Relaxed surfaces of SmPt3Ge (P4/nmm)

Miller indices refer to the conventional cell with roughly a = 5.7 Å, c = 5.6 Å. A slab's termination, or an adsorbate's site, needn't be the most stable one. Unless it was free, the lattice is the bulk crystal's, which may come from another functional.

A (201) slab (10 Ge, 30 Pt and 10 Sm atoms), relaxed in r2SCAN:
50
Lattice="5.7416 0 0 0 12.6624 0 0 0 26.9724" pbc="T T F"
Ge 2.871 3.906 7.587
Pt 0 10.585 8.023
Pt 1.521 2.112 8.489
Pt 4.221 2.112 8.489
Pt 1.32 8.33 8.514
Pt 4.421 8.33 8.514
Sm 0 5.353 8.579
Sm 2.871 11.642 8.575
Ge 0 0.181 8.699
Pt 2.871 6.014 8.659
Ge 2.871 8.783 10.286
Pt 0 2.923 10.54
Pt 1.387 0.523 10.878
Pt 4.355 0.523 10.878
Sm 2.871 3.792 10.876
Sm 0 10.137 10.876
Pt 1.478 6.827 10.981
Pt 4.264 6.827 10.981
Pt 2.871 10.881 11.347
Ge 0 4.963 11.62
Ge 2.871 1.165 12.771
Pt 0 7.964 13.05
Sm 0 2.395 13.483
Pt 1.435 5.592 13.486
Pt 4.306 5.592 13.486
Sm 2.871 8.788 13.489
Pt 1.435 11.923 13.486
Pt 4.306 11.923 13.486
Pt 2.871 3.219 13.923
Ge 0 10.019 14.201
Ge 2.871 6.22 15.352
Pt 0 0.303 15.626
Pt 1.393 4.356 15.992
Pt 4.349 4.356 15.992
Sm 2.871 1.046 16.096
Sm 0 7.391 16.096
Pt 1.484 10.661 16.095
Pt 4.257 10.661 16.095
Pt 2.871 8.261 16.432
Ge 0 2.4 16.687
Pt 0 5.169 18.313
Ge 2.871 11.002 18.273
Sm 2.871 5.83 18.393
Sm 0 12.204 18.397
Pt 1.55 2.853 18.458
Pt 4.191 2.853 18.458
Pt 1.35 9.071 18.484
Pt 4.391 9.071 18.484
Pt 2.871 0.598 18.95
Ge 0 7.277 19.386

A (100) slab (12 Ge, 36 Pt and 12 Sm atoms), relaxed in r2SCAN:
60
Lattice="5.7416 0 0 0 11.2859 0 0 0 32.6848" pbc="T T F"
Ge 2.871 1.469 7.508
Pt 2.871 10.387 7.708
Sm 0 0.028 8.003
Pt 1.505 2.531 9.206
Pt 4.237 2.531 9.206
Pt 1.555 8.667 9.28
Pt 4.187 8.667 9.28
Ge 0 4.241 10.243
Pt 0 6.612 10.416
Sm 2.871 11.236 10.539
Sm 2.871 5.936 10.603
Ge 0 9.773 10.746
Pt 0 0.837 10.752
Pt 1.397 2.907 11.968
Pt 4.344 2.907 11.968
Pt 1.403 8.335 12.182
Pt 4.338 8.335 12.182
Sm 0 5.542 13.286
Ge 2.871 1.442 13.365
Pt 2.871 4.707 13.392
Pt 2.871 10.365 13.43
Sm 0 0.032 13.574
Ge 2.871 7.021 13.638
Pt 1.439 2.801 14.851
Pt 4.302 2.801 14.851
Pt 1.451 8.535 14.999
Pt 4.291 8.535 14.999
Ge 0 4.262 16.237
Pt 0 6.596 16.281
Sm 2.871 11.242 16.292
Pt 0 0.953 16.404
Sm 2.871 5.599 16.393
Ge 0 9.905 16.448
Pt 1.451 2.892 17.686
Pt 4.291 2.892 17.686
Pt 1.439 8.444 17.833
Pt 4.302 8.444 17.833
Ge 2.871 1.378 19.047
Sm 0 5.675 19.11
Pt 2.871 4.722 19.255
Ge 2.871 7.085 19.32
Pt 2.871 10.35 19.293
Sm 0 11.185 19.399
Pt 1.403 2.693 20.503
Pt 4.338 2.693 20.503
Pt 1.397 8.55 20.717
Pt 4.344 8.55 20.717
Ge 0 4.13 21.939
Pt 0 6.48 21.933
Sm 2.871 0.293 22.082
Sm 2.871 5.593 22.146
Pt 0 0.969 22.269
Ge 0 9.884 22.442
Pt 1.555 3.024 23.405
Pt 4.187 3.024 23.405
Pt 1.505 8.174 23.479
Pt 4.237 8.174 23.479
Sm 0 5.67 24.682
Pt 2.871 4.744 24.977
Ge 2.871 7.112 25.177

A (101) slab (6 Ge, 18 Pt and 6 Sm atoms), relaxed in r2SCAN:
30
Lattice="5.7416 0 0 0 8.0504 0 0 0 27.5338" pbc="T T F"
Pt 5.722 1.225 8.269
Pt 0.571 6.795 8.56
Sm 2.922 2.181 9.019
Ge 2.81 7.015 9.407
Ge 0.037 3.161 9.589
Pt 4.459 5.212 9.772
Pt 1.797 4.797 9.958
Sm 0.017 0.061 10.948
Pt 2.914 0.458 11.344
Pt 4.33 2.894 11.647
Pt 1.387 2.755 11.773
Pt 0.09 5.205 12.166
Sm 2.958 5.864 12.679
Pt 4.374 0.836 13.737
Ge 2.935 2.84 13.687
Pt 1.503 0.793 13.797
Ge 0.064 6.839 13.846
Sm 0.087 3.816 14.855
Pt 2.96 4.474 15.368
Pt 4.258 6.924 15.761
Pt 1.459 6.785 15.887
Pt 0.043 1.171 16.189
Sm 2.888 1.567 16.586
Pt 4.668 4.882 17.576
Pt 1.588 4.468 17.762
Ge 2.907 6.518 17.945
Ge 5.68 2.664 18.127
Sm 0.051 7.498 18.515
Pt 3.442 2.885 18.974
Pt 2.852 0.404 19.265

A (211) slab (10 Ge, 30 Pt and 10 Sm atoms), relaxed in r2SCAN with the first 16 atoms held:
50
Lattice="8.0504 0 0 0.1395 9.8871 0 0 0 26.949" pbc="T T F"
Sm 2.187 6.524 11.82
Pt 5.486 2.124 12.208
Pt 5.188 4.871 12.404
Pt 1.233 9.815 12.404
Pt 4.891 7.619 12.601
Sm 0.14 3.219 12.989
Pt 3.141 1.566 13.573
Ge 3.175 4.039 13.574
Pt 7.236 6.51 13.573
Ge 3.247 8.98 13.572
Sm 6.282 9.8 14.157
Pt 1.531 5.4 14.545
Pt 5.188 3.204 14.741
Pt 1.233 8.148 14.741
Pt 0.796 1.008 14.938
Sm 4.235 6.495 15.326
Pt 0.311 2.549 7.963
Pt 4.6 1.348 8.106
Pt 5.274 8.611 8.389
Ge 2.689 2.753 8.582
Sm 7.775 7.035 8.604
Ge 3.184 7.446 8.673
Pt 7.087 0.405 8.836
Pt 3.2 5.099 9.193
Sm 5.848 3.429 9.566
Pt 1.52 8.786 9.757
Pt 0.683 4.395 10.001
Pt 5.248 6.549 10.103
Pt 1.187 1.638 10.33
Sm 3.915 0.162 10.628
Ge 7.1 0.743 11.203
Pt 3.116 3.298 11.235
Ge 7.246 5.667 11.275
Pt 7.303 8.176 11.313
Pt 7.135 4.839 15.834
Ge 7.202 7.395 15.86
Pt 3.358 9.634 15.921
Sm 2.599 2.733 16.326
Ge 7.455 2.453 16.417
Pt 5.325 1.394 16.774
Pt 1.092 6.43 17.048
Pt 4.82 4.24 17.298
Pt 5.734 8.607 17.277
Sm 0.758 9.499 17.534
Pt 0.727 3.952 18.045
Pt 3.262 7.651 17.972
Ge 3.777 0.188 18.396
Ge 2.916 5.254 18.404
Sm 6.464 6.092 18.46
Pt 1.949 1.698 18.87
